Relaxed structures from a DFT study of F on O's site in amorphous In-Ga-Zn oxide (In:Ga:Zn = 2:2:1)

They can include metastable forms and reference structures, such as a clean host or a free molecule. Learned potentials proposed many of the starting structures, and made any amorphous part.

A periodic cell (Ga28In28O98Zn14), relaxed in r2SCAN:
168
Lattice="12.8194 0 0 0 12.8194 0 0 0 12.8194" pbc="T T T"
Zn 3.657 11.844 0.141
O 5.263 2.574 0.418
O 10.921 2.306 0.452
Ga 12.059 5.229 0.548
O 0.474 6.633 0.642
O 3.516 9.936 0.702
O 10.622 6.429 0.775
O 5.382 12.694 0.766
O 7.882 7.659 0.922
O 12.244 9.406 0.868
In 1.421 9.904 0.856
O 8.116 4.095 1.007
In 0.259 0.139 1.094
Zn 9.02 9.368 1.074
Ga 6.575 11.303 1.122
O 2.556 4.126 1.256
In 2.553 6.272 1.391
O 11.155 11.943 1.397
Ga 11.713 7.757 1.566
O 2.076 11.914 1.639
In 9.2 0.284 1.734
In 8.814 5.95 1.781
O 3.268 1.61 1.899
O 8.289 11.221 1.885
Ga 5.257 1.344 2.065
O 11.993 4.346 2.127
O 2.163 8.34 2.248
O 5.812 10.119 2.212
O 7.136 1.377 2.293
Ga 11.459 2.577 2.323
O 4.892 7.593 2.258
Ga 4.09 9.255 2.349
Zn 6.678 8.339 2.366
O 10.293 8.781 2.402
O 0.092 1.463 2.597
Zn 11.327 10.529 2.815
O 9.878 1.745 2.931
Ga 3.2 3.496 2.866
Ga 2.842 0.099 2.962
In 7.279 3.295 3.017
O 5.074 2.992 3.291
O 3.381 5.488 3.301
O 7.081 5.497 3.256
O 12.425 7.269 3.28
O 4.619 0.094 3.497
O 9.774 6.041 3.612
Zn 5.269 6.194 3.561
Ga 0.971 8.446 3.689
O 0.305 10.163 3.695
O 7.789 8.788 3.899
Zn 8.196 10.702 3.861
In 11.912 5.234 4.067
O 3.832 10.029 4.083
O 2.473 2.642 4.34
O 11.689 2.996 4.342
In 9.826 8.081 4.335
O 10.089 10.707 4.355
O 1.856 12.723 4.461
O 8.57 3.691 4.584
In 0.485 1.568 4.67
O 6.842 11.732 4.684
Ga 8.215 5.511 4.923
Ga 2.524 6.055 4.875
Ga 5.041 11.325 4.904
In 9.907 2.183 5.029
O 1.012 5.061 4.989
O 2.137 7.867 5.015
In 4.694 1.766 5.054
Ga 0.801 11.337 5.083
O 5.241 7.298 5.19
O 12.197 12.553 5.239
Ga 3.995 8.688 5.442
O 6.756 1.823 5.538
O 9.281 0.306 5.708
Ga 10.6 11.818 5.75
O 8.609 7.063 5.827
Ga 7.411 0.147 5.89
O 11.018 5.255 5.923
O 11.106 8.428 5.95
In 7.007 8.465 5.935
O 4.539 12.673 6.074
O 6.853 4.943 6.178
O 3.562 5.272 6.162
O 5.332 9.858 6.211
In 2.147 3.662 6.267
O 1.415 10.214 6.416
O 0.325 2.525 6.612
Zn 7.551 3.251 6.637
O 8.372 9.906 6.714
O 3.645 2.281 6.78
Zn 11.651 3.758 6.943
O 9.789 2.938 7.035
In 5.289 5.911 7.13
In 11.268 6.758 7.241
O 3.426 8.21 7.168
Ga 1.597 8.456 7.202
Ga 10.037 9.341 7.184
O 1.585 12.803 7.248
Ga 3.373 0.482 7.317
O 11.004 10.909 7.329
O 0.561 6.989 7.496
O 7.116 12.561 7.642
O 6.396 7.6 7.835
Zn 0.284 1.202 8.07
Ga 1.802 11.134 8.094
O 1.925 4.257 8.259
Zn 7.848 10.869 8.32
In 4.774 9.223 8.414
O 11.299 0.726 8.463
O 7.322 2.696 8.527
O 9.929 7.948 8.45
O 3.63 11.282 8.547
O 11.88 5.055 8.592
In 9.7 1.966 8.829
Ga 0.883 5.661 8.794
O 1.477 9.38 8.821
Zn 7.932 7.098 8.922
Ga 6.928 0.931 8.992
O 3.523 1.043 9.068
O 5.419 4.966 9.114
O 6.381 10.16 9.323
In 11.285 11.682 9.334
In 2.631 2.824 9.51
O 8.563 5.269 9.492
O 9.335 10.666 9.607
Ga 7.03 4.203 9.708
O 0.792 11.701 9.668
O 8.524 0.647 9.887
O 0.733 1.899 9.909
O 4.278 7.838 9.955
Ga 4.06 12.393 10.099
O 5.787 0.364 10.299
In 10.604 5.262 10.282
O 1.735 6.16 10.287
Ga 0.795 9.934 10.421
O 10.259 3.074 10.553
In 10.067 8.711 10.555
O 11.805 9.943 10.604
In 4.011 5.798 10.652
O 8.193 7.808 10.745
O 11.435 7.097 10.809
Zn 1.279 0.219 11.047
O 3.476 3.712 11.127
Ga 6.095 10.248 11.082
O 4.312 10.851 11.182
O 7.22 3.112 11.277
In 8.957 11.955 11.304
O 10.999 12.461 11.369
In 12.165 2.46 11.473
Zn 0.544 7.074 11.478
O 3.174 0.419 11.654
O 12.141 4.535 11.709
O 1.563 8.906 11.713
O 6.13 5.777 11.784
In 3.732 8.67 11.771
Ga 6.978 7.378 12.046
In 6.357 1.167 12.1
O 7.137 11.308 12.139
O 5.86 8.814 12.196
O 9.782 10.066 12.313
In 9.092 2.815 12.354
O 0.528 11.473 12.387
O 3.469 6.728 12.479
Ga 11.499 10.892 12.454
O 0.93 1.618 12.566
O 8.406 0.833 12.667
Zn 6.273 4.175 12.747
In 2.975 2.483 12.768

A periodic cell (Ga28In28O98Zn14), relaxed in r2SCAN:
168
Lattice="12.8194 0 0 0 12.8194 0 0 0 12.8194" pbc="T T T"
Zn 3.576 11.857 0.138
O 5.172 2.609 0.413
Ga 11.809 5.114 0.526
O 0.322 6.417 0.624
O 11.186 1.605 0.667
O 10.484 6.409 0.783
O 12.201 9.25 0.771
O 3.393 9.955 0.761
O 5.309 12.657 0.765
In 0.187 0.348 0.949
O 7.796 7.744 0.94
In 1.309 9.945 0.96
O 7.866 4.222 1.078
Zn 8.924 9.463 1.097
O 2.546 4.098 1.247
Ga 6.555 11.348 1.233
In 2.389 6.218 1.399
O 11.258 11.773 1.4
In 9.466 0.239 1.499
Ga 11.572 7.71 1.586
O 1.944 11.995 1.581
In 8.653 5.973 1.777
O 7.008 1.438 2.048
O 3.193 1.601 1.959
O 8.295 11.289 1.95
Ga 5.142 1.291 2.087
O 11.725 4.217 2.101
O 2.023 8.277 2.227
O 4.795 7.626 2.276
O 5.746 10.151 2.294
Ga 11.445 2.423 2.447
Zn 6.597 8.351 2.412
O 10.223 8.816 2.44
Ga 4.029 9.288 2.373
O 0.184 1.426 2.701
In 7.108 3.367 2.855
Ga 3.119 3.469 2.888
Zn 11.228 10.532 2.941
Ga 2.695 0.091 2.987
O 9.863 1.525 2.999
O 4.985 2.986 3.321
O 3.227 5.477 3.346
O 6.905 5.621 3.315
O 12.323 7.196 3.266
O 4.502 0.037 3.492
O 9.647 6.029 3.593
Zn 5.09 6.223 3.578
Ga 0.867 8.37 3.686
O 0.236 10.106 3.731
O 7.708 8.848 3.936
Zn 8.145 10.777 3.893
In 11.737 5.173 4.026
O 3.69 10.049 4.096
In 9.678 8.018 4.338
O 11.556 2.929 4.395
O 10.006 10.833 4.435
O 2.478 2.621 4.45
O 8.374 3.685 4.464
O 1.793 12.662 4.54
O 6.756 11.753 4.731
In 0.39 1.495 4.777
Ga 7.999 5.487 4.908
Ga 2.338 6.046 4.902
Ga 4.937 11.36 4.87
In 9.662 2.155 4.962
O 0.838 5.027 5.015
O 2.034 7.87 5.027
In 4.572 1.806 5.079
Ga 0.719 11.274 5.109
O 5.072 7.306 5.244
O 12.149 12.507 5.343
Ga 3.839 8.724 5.467
O 6.638 1.788 5.596
O 8.421 7.027 5.824
O 10.903 5.301 5.898
O 10.955 8.405 5.935
In 6.879 8.486 5.933
Ga 10.522 11.856 5.887
Ga 7.228 0.107 6.034
O 4.428 12.74 6.035
O 9.154 0.337 6.055
O 6.654 4.905 6.184
O 5.21 9.875 6.214
In 1.976 3.639 6.338
O 3.296 5.305 6.268
O 0.185 2.539 6.638
O 1.325 10.362 6.604
Zn 7.368 3.247 6.67
O 8.221 9.884 6.793
O 3.651 2.417 6.949
O 9.636 2.978 6.912
Zn 11.472 3.749 6.861
In 5.109 5.955 7.074
In 11.222 6.767 7.233
O 3.32 8.281 7.22
Ga 9.88 9.284 7.207
O 10.928 10.785 7.348
Ga 1.542 8.636 7.468
O 1.751 0.33 7.574
Ga 3.619 0.483 7.555
O 0.517 7.131 7.686
O 6.784 12.478 7.735
O 6.297 7.553 7.878
O 11.286 0.524 8.212
Zn 0.207 1.36 8.207
Ga 1.78 11.374 8.226
In 9.529 1.53 8.342
Zn 7.706 10.876 8.396
O 7.342 2.53 8.501
O 1.789 4.054 8.452
O 11.832 5.031 8.5
O 9.85 7.877 8.459
In 4.782 9.082 8.479
O 3.622 11.637 8.644
Ga 0.823 5.614 8.72
In 3.785 3.226 8.958
O 4.817 4.986 8.96
Zn 7.848 7.024 8.962
O 1.624 9.613 9.033
Ga 6.66 0.857 9.147
O 4.566 1.253 9.052
In 11.216 11.589 9.301
O 6.266 10.108 9.434
O 8.609 5.269 9.512
O 9.268 10.537 9.598
O 8.462 0.397 9.665
O 0.662 11.871 9.708
Ga 8.001 3.593 9.913
O 4.004 7.801 9.96
O 0.008 1.977 10.088
O 9.841 2.973 10.092
In 10.603 5.151 10.226
Ga 4.227 12.475 10.257
O 1.147 5.73 10.51
In 10.003 8.648 10.57
O 11.772 9.915 10.585
Ga 0.773 10.161 10.605
O 6.03 0.052 10.724
In 4.134 5.838 10.769
O 8.097 7.794 10.757
In 0.944 3.646 10.946
O 11.31 7.005 10.87
Zn 1.163 0.481 10.98
O 3.116 3.65 10.974
O 6.911 2.999 11.194
Ga 5.967 10.256 11.207
O 4.179 10.822 11.235
In 8.795 11.826 11.241
O 10.908 12.483 11.28
In 10.997 1.833 11.432
O 3.095 0.444 11.533
Zn 0.35 7.193 11.572
O 11.759 4.112 11.788
O 6.004 5.843 11.821
In 3.562 8.67 11.808
O 1.434 8.883 11.764
Ga 6.903 7.42 12.084
O 5.645 8.724 12.175
O 9.771 10.038 12.308
O 7.199 10.944 12.341
O 0.472 11.438 12.327
In 6.629 1.282 12.4
O 3.221 6.689 12.434
O 8.6 0.676 12.518
O 1.068 1.889 12.471
Ga 11.468 10.794 12.503
Zn 6.369 4.186 12.654
In 3.12 2.42 12.763

A periodic cell (Ga28In28O98Zn14), relaxed in r2SCAN:
168
Lattice="12.8194 0 0 0 12.8194 0 0 0 12.8194" pbc="T T T"
Zn 3.597 11.841 0.139
O 5.204 2.623 0.422
Ga 11.831 5.127 0.506
O 0.326 6.451 0.636
O 11.084 1.621 0.652
In 0.132 0.376 0.799
O 10.49 6.41 0.788
O 12.192 9.26 0.806
O 3.411 9.944 0.76
O 5.336 12.644 0.783
O 7.794 7.705 0.961
In 1.314 9.955 0.952
O 7.901 4.182 1.113
Zn 8.923 9.408 1.113
O 2.463 4.046 1.205
In 2.39 6.195 1.349
Ga 6.533 11.302 1.253
O 11.22 11.777 1.412
O 1.936 12.012 1.507
Ga 11.584 7.705 1.594
In 9.419 0.178 1.656
In 8.675 5.945 1.8
O 3.217 1.585 1.911
O 8.269 11.234 1.967
Ga 5.159 1.278 2.113
O 7.032 1.409 2.075
O 11.719 4.222 2.07
O 2.033 8.294 2.22
O 4.81 7.612 2.299
O 5.738 10.129 2.338
Ga 11.425 2.427 2.408
Zn 6.599 8.329 2.44
Ga 4.013 9.259 2.385
O 10.225 8.807 2.463
O 0.155 1.4 2.602
Ga 3.13 3.458 2.831
Ga 2.688 0.073 2.923
In 7.134 3.337 2.898
Zn 11.265 10.509 2.932
O 9.846 1.561 3.049
O 3.276 5.46 3.207
O 4.994 2.956 3.309
O 6.935 5.594 3.345
O 12.326 7.225 3.283
O 4.488 0.027 3.495
O 9.671 6 3.615
Zn 5.12 6.206 3.603
Ga 0.887 8.389 3.689
O 0.245 10.121 3.766
Zn 8.131 10.732 3.925
In 11.794 5.18 3.994
O 7.729 8.811 3.96
O 3.705 10.043 4.116
O 11.615 2.951 4.341
O 2.481 2.599 4.381
In 9.71 7.992 4.355
O 10.006 10.94 4.372
O 1.797 12.664 4.48
O 8.354 3.666 4.55
In 0.434 1.523 4.692
Ga 2.421 6.046 4.775
O 6.778 11.753 4.767
O 0.917 5.042 4.887
Ga 8.021 5.484 4.946
Ga 4.952 11.343 4.882
In 9.747 2.23 5.015
O 2.09 7.848 4.98
In 4.518 1.778 5.072
Ga 0.739 11.307 5.138
O 5.117 7.323 5.247
O 12.18 12.566 5.386
Ga 3.856 8.707 5.478
O 6.591 1.78 5.591
Ga 10.524 11.914 5.822
O 3.528 5.189 5.939
O 11.026 5.334 5.888
O 8.489 7.014 5.862
In 6.896 8.444 5.958
O 10.947 8.505 5.95
Ga 7.235 0.131 6.056
O 9.192 0.412 6.113
O 4.52 12.722 6.069
In 2.033 3.7 6.241
O 6.699 4.96 6.245
O 5.215 9.861 6.255
O 0.269 2.566 6.571
O 1.322 10.339 6.604
Zn 7.229 3.24 6.654
O 8.221 9.901 6.765
Zn 11.612 3.808 6.901
O 3.591 2.367 6.95
O 9.823 3.013 6.951
In 5.077 5.903 7.121
In 11.152 6.817 7.226
O 3.295 8.239 7.221
Ga 9.902 9.393 7.23
O 1.794 0.191 7.393
O 10.879 10.961 7.379
Ga 1.528 8.662 7.489
Ga 3.652 0.472 7.562
O 0.411 7.252 7.712
O 6.97 12.559 7.814
O 6.282 7.532 7.887
Zn 0.415 1.373 8.107
O 1.96 4.492 8.167
Ga 1.82 11.354 8.233
In 9.598 1.56 8.326
Zn 7.676 10.837 8.376
O 7.428 2.565 8.477
O 11.83 5.076 8.514
O 9.838 7.959 8.456
In 4.771 9.059 8.466
O 11.475 0.805 8.674
Ga 0.795 5.739 8.715
O 3.657 11.649 8.668
O 4.782 4.852 8.942
In 3.496 3.162 9.014
Zn 7.832 7.058 8.977
O 4.631 1.257 9.061
O 1.652 9.635 9.065
Ga 6.723 0.946 9.198
O 6.253 10.098 9.43
In 11.247 11.681 9.364
O 8.63 5.335 9.508
O 1.455 2.197 9.573
O 9.256 10.577 9.571
O 0.734 11.924 9.735
O 8.606 0.586 9.857
Ga 7.996 3.675 9.885
O 4.033 7.776 9.959
O 9.835 3.068 10.161
In 10.634 5.162 10.255
Ga 4.323 12.477 10.254
O 1.138 5.757 10.504
O 11.771 9.946 10.533
In 10.015 8.659 10.553
Ga 0.773 10.21 10.636
O 6.139 0.035 10.726
In 4.174 5.79 10.744
Zn 1.425 0.61 10.773
O 8.08 7.853 10.759
O 11.308 7.033 10.881
In 0.969 3.684 11.013
O 3.176 3.789 11.076
O 7.044 2.962 11.227
Ga 5.958 10.172 11.209
O 4.204 10.819 11.235
In 8.721 11.721 11.247
O 10.817 12.411 11.376
O 3.25 0.472 11.582
In 10.196 1.635 11.6
Zn 0.347 7.211 11.567
O 11.836 4.161 11.765
O 6.069 5.8 11.782
In 3.549 8.643 11.8
O 1.43 8.89 11.766
Ga 6.919 7.392 12.093
O 5.632 8.668 12.198
O 1.035 1.851 12.296
O 9.755 9.977 12.312
O 0.422 11.39 12.336
In 6.597 1.265 12.424
O 3.263 6.671 12.421
O 7.168 10.882 12.362
Ga 11.427 10.782 12.537
O 8.573 0.607 12.608
In 3.142 2.42 12.735
Zn 6.415 4.166 12.664

A periodic cell (FGa28In28O97Zn14, charge +1), relaxed in r2SCAN:
168
Lattice="12.8194 0 0 0 12.8194 0 0 0 12.8194" pbc="T T T"
Zn 3.609 11.834 0.136
O 5.204 2.615 0.403
Ga 11.824 5.153 0.511
O 11.085 1.631 0.649
O 0.339 6.459 0.634
In 0.107 0.379 0.844
O 10.495 6.441 0.78
O 12.205 9.287 0.798
O 3.411 9.947 0.756
O 5.332 12.644 0.775
In 1.321 9.971 0.942
O 7.8 7.71 0.955
O 7.921 4.178 1.097
Zn 8.933 9.408 1.116
O 2.504 4.058 1.175
Ga 6.533 11.302 1.258
In 2.406 6.211 1.368
O 11.228 11.787 1.403
O 1.928 12.018 1.509
Ga 11.6 7.725 1.592
In 9.412 0.181 1.658
In 8.682 5.949 1.788
O 3.214 1.585 1.908
O 7.038 1.41 2.047
O 8.272 11.236 1.964
Ga 5.164 1.282 2.099
O 11.718 4.242 2.071
O 2.039 8.303 2.224
O 4.801 7.606 2.275
O 5.732 10.128 2.34
Ga 11.403 2.454 2.402
Zn 6.597 8.331 2.428
Ga 4.008 9.256 2.381
O 10.244 8.818 2.465
O 0.147 1.442 2.6
Ga 3.136 3.456 2.821
Ga 2.703 0.065 2.923
In 7.152 3.336 2.882
Zn 11.275 10.517 2.926
O 9.831 1.579 3.039
O 3.263 5.452 3.245
O 5.005 2.956 3.29
O 6.937 5.592 3.323
O 12.34 7.227 3.278
O 4.502 0.026 3.482
O 9.674 5.991 3.606
Zn 5.122 6.203 3.573
Ga 0.891 8.4 3.693
O 0.25 10.133 3.769
O 7.746 8.818 3.936
Zn 8.158 10.737 3.923
In 11.793 5.185 4.005
O 3.699 10.049 4.106
O 11.603 2.959 4.341
In 9.722 7.976 4.347
O 2.497 2.61 4.389
O 10.03 10.979 4.362
O 8.35 3.667 4.55
O 1.794 12.679 4.474
In 0.437 1.545 4.667
Ga 2.398 6.045 4.812
O 6.795 11.758 4.753
O 0.905 5.024 4.931
Ga 8.015 5.488 4.93
Ga 4.97 11.341 4.861
In 9.74 2.227 5.012
O 2.081 7.856 4.998
In 4.545 1.773 5.05
Ga 0.752 11.312 5.138
O 5.12 7.322 5.22
Ga 3.869 8.715 5.461
O 12.212 12.587 5.456
O 6.609 1.775 5.588
O 8.476 7.019 5.843
Ga 10.543 11.913 5.838
O 11.013 5.337 5.897
In 6.911 8.468 5.93
O 10.973 8.477 5.938
O 4.521 12.72 6.049
Ga 7.245 0.123 6.054
O 9.202 0.408 6.127
O 3.443 5.249 6.073
O 6.68 4.955 6.218
O 5.234 9.869 6.224
In 2.037 3.672 6.272
O 0.261 2.552 6.564
Zn 7.251 3.246 6.639
O 1.358 10.337 6.596
O 8.246 9.906 6.749
O 3.646 2.376 6.94
Zn 11.598 3.804 6.897
O 9.808 3.013 6.95
In 5.105 5.972 7.082
In 11.221 6.81 7.238
O 3.342 8.24 7.21
Ga 9.917 9.36 7.209
O 1.832 0.209 7.443
O 10.901 10.92 7.367
Ga 1.566 8.629 7.457
Ga 3.689 0.468 7.556
O 0.502 7.174 7.694
O 6.97 12.551 7.811
Zn 0.273 1.184 7.922
O 6.311 7.569 7.871
Ga 1.854 11.33 8.221
In 9.559 1.542 8.304
O 1.93 4.261 8.297
Zn 7.693 10.827 8.364
O 7.412 2.56 8.474
O 11.874 5.051 8.516
O 9.873 7.942 8.451
In 4.792 9.079 8.465
O 11.409 0.733 8.624
Ga 0.853 5.662 8.72
O 3.688 11.633 8.653
In 3.737 3.225 8.943
O 4.864 4.95 8.948
Zn 7.852 7.051 8.957
O 1.671 9.602 9.039
O 4.624 1.261 9.063
Ga 6.744 0.926 9.208
O 6.269 10.112 9.434
In 11.215 11.629 9.354
O 8.646 5.327 9.493
O 9.257 10.559 9.576
F 0.984 2.1 9.666
O 0.718 11.883 9.692
O 8.598 0.572 9.861
Ga 8.006 3.671 9.878
O 4.039 7.795 9.955
O 9.843 3.056 10.152
In 10.647 5.148 10.237
Ga 4.315 12.461 10.254
O 1.193 5.755 10.51
In 10.019 8.633 10.562
O 11.773 9.925 10.551
Ga 0.773 10.159 10.589
O 6.117 0.041 10.729
O 8.085 7.838 10.75
In 4.182 5.824 10.75
O 11.331 7.015 10.866
Zn 1.302 0.407 10.953
O 3.149 3.677 10.975
In 0.988 3.722 11.107
O 7.035 2.96 11.21
Ga 5.965 10.167 11.21
O 4.207 10.81 11.232
In 8.727 11.704 11.255
O 10.827 12.405 11.361
O 3.199 0.444 11.55
In 10.2 1.628 11.594
Zn 0.362 7.202 11.563
O 11.846 4.173 11.775
O 6.061 5.8 11.795
In 3.554 8.649 11.8
O 1.433 8.894 11.763
Ga 6.927 7.389 12.091
O 5.637 8.663 12.196
O 1.043 1.852 12.292
O 9.764 9.975 12.312
O 0.444 11.445 12.3
In 6.614 1.263 12.422
O 3.248 6.668 12.414
O 7.165 10.885 12.366
Ga 11.439 10.794 12.518
O 8.585 0.599 12.6
In 3.159 2.386 12.72
Zn 6.431 4.162 12.658

A periodic cell (FGa28In28O97Zn14, charge +1), relaxed in HSE06:
168
Lattice="12.8194 0 0 0 12.8194 0 0 0 12.8194" pbc="T T T"
Zn 3.616 11.843 0.136
O 5.202 2.623 0.376
Ga 11.829 5.161 0.527
O 11.097 1.621 0.639
O 0.356 6.446 0.631
O 10.509 6.448 0.803
O 12.215 9.286 0.813
O 3.41 9.948 0.751
O 5.343 12.649 0.778
In 0.118 0.379 0.851
O 7.805 7.705 0.95
In 1.328 9.969 0.933
O 7.91 4.21 1.112
Zn 8.956 9.401 1.122
O 2.517 4.058 1.173
Ga 6.545 11.306 1.236
In 2.406 6.205 1.358
O 11.239 11.781 1.407
O 1.928 12.017 1.514
Ga 11.608 7.73 1.612
In 9.445 0.161 1.651
In 8.691 5.957 1.79
O 3.219 1.584 1.896
O 7.018 1.442 2.034
O 8.276 11.242 1.952
Ga 5.157 1.283 2.101
O 11.716 4.238 2.077
O 2.042 8.314 2.213
O 4.805 7.618 2.287
O 5.743 10.127 2.301
Ga 11.398 2.449 2.397
Zn 6.601 8.336 2.421
Ga 4.019 9.267 2.375
O 10.251 8.813 2.486
O 0.136 1.438 2.601
Ga 3.137 3.453 2.817
Ga 2.7 0.074 2.924
In 7.131 3.352 2.869
O 9.836 1.561 3.025
Zn 11.283 10.513 2.951
O 3.252 5.456 3.232
O 4.997 2.954 3.294
O 6.924 5.587 3.326
O 12.368 7.214 3.272
O 4.493 0.042 3.489
O 9.673 5.989 3.598
Zn 5.11 6.209 3.574
Ga 0.907 8.4 3.687
O 0.251 10.122 3.798
O 7.744 8.82 3.942
Zn 8.151 10.741 3.916
In 11.801 5.18 4.002
O 3.73 10.042 4.109
O 11.586 2.951 4.337
In 9.696 7.954 4.348
O 2.492 2.605 4.377
O 10.021 11.002 4.361
O 8.339 3.653 4.525
O 1.774 12.681 4.462
In 0.421 1.539 4.661
Ga 2.399 6.039 4.805
O 6.787 11.753 4.769
O 0.911 5.019 4.924
Ga 7.99 5.467 4.923
Ga 4.969 11.334 4.894
In 4.539 1.764 5.048
In 9.726 2.222 4.992
O 2.103 7.849 4.978
O 5.12 7.309 5.236
Ga 0.751 11.314 5.152
Ga 3.873 8.706 5.464
O 12.208 12.582 5.457
O 6.59 1.767 5.61
O 8.448 7 5.823
Ga 10.538 11.917 5.841
O 11.037 5.359 5.888
In 6.905 8.451 5.928
O 10.942 8.464 5.926
Ga 7.25 0.125 6.055
O 9.196 0.412 6.105
O 3.442 5.243 6.063
O 4.497 12.719 6.054
O 6.682 4.926 6.225
O 5.243 9.847 6.229
In 2.037 3.665 6.252
O 0.257 2.557 6.542
O 1.348 10.352 6.618
Zn 7.259 3.223 6.659
O 8.229 9.868 6.769
O 3.642 2.384 6.927
O 9.8 2.99 6.936
Zn 11.581 3.808 6.88
In 5.112 5.935 7.068
In 11.252 6.822 7.228
O 3.334 8.262 7.214
Ga 9.906 9.347 7.205
O 10.872 10.91 7.364
O 1.823 0.226 7.454
Ga 1.57 8.653 7.488
Ga 3.68 0.488 7.562
O 0.514 7.186 7.706
O 6.984 12.559 7.814
Zn 0.256 1.197 7.907
O 6.317 7.522 7.87
Ga 1.852 11.354 8.238
In 9.569 1.543 8.313
O 1.925 4.257 8.268
O 9.897 7.932 8.446
Zn 7.68 10.819 8.367
O 7.429 2.562 8.502
O 11.871 5.066 8.505
In 4.821 9.005 8.467
O 11.39 0.688 8.573
Ga 0.854 5.651 8.711
O 3.668 11.689 8.675
In 3.717 3.239 8.934
O 4.827 4.961 8.945
Zn 7.881 7.025 8.959
O 4.62 1.298 9.058
O 1.67 9.628 9.054
Ga 6.754 0.927 9.211
In 11.204 11.616 9.349
O 6.242 10.104 9.421
O 8.682 5.306 9.523
O 9.252 10.555 9.585
F 0.887 2.128 9.686
O 0.708 11.894 9.704
O 8.604 0.566 9.861
Ga 8.058 3.648 9.902
O 4.024 7.79 9.967
O 9.886 3.029 10.155
In 10.678 5.153 10.238
Ga 4.31 12.493 10.26
O 1.169 5.738 10.499
O 11.771 9.931 10.547
In 10.024 8.633 10.558
Ga 0.768 10.175 10.599
O 6.104 0.082 10.733
O 8.1 7.828 10.746
In 4.188 5.832 10.754
Zn 1.3 0.429 10.95
O 11.324 7.02 10.875
O 3.126 3.676 10.968
In 0.98 3.726 11.134
Ga 5.952 10.184 11.197
O 4.209 10.833 11.237
O 7.115 2.958 11.255
In 8.741 11.701 11.257
O 10.823 12.401 11.353
O 3.192 0.461 11.553
In 10.19 1.608 11.603
Zn 0.364 7.198 11.564
O 11.85 4.196 11.786
O 6.059 5.812 11.787
In 3.556 8.653 11.806
O 1.439 8.905 11.761
Ga 6.932 7.398 12.08
O 5.641 8.669 12.164
O 1.049 1.859 12.306
O 9.774 9.972 12.312
O 7.163 10.902 12.337
O 0.437 11.444 12.31
In 6.625 1.271 12.44
O 3.254 6.673 12.414
Ga 11.443 10.791 12.525
O 8.59 0.586 12.613
Zn 6.442 4.173 12.65
In 3.165 2.395 12.716
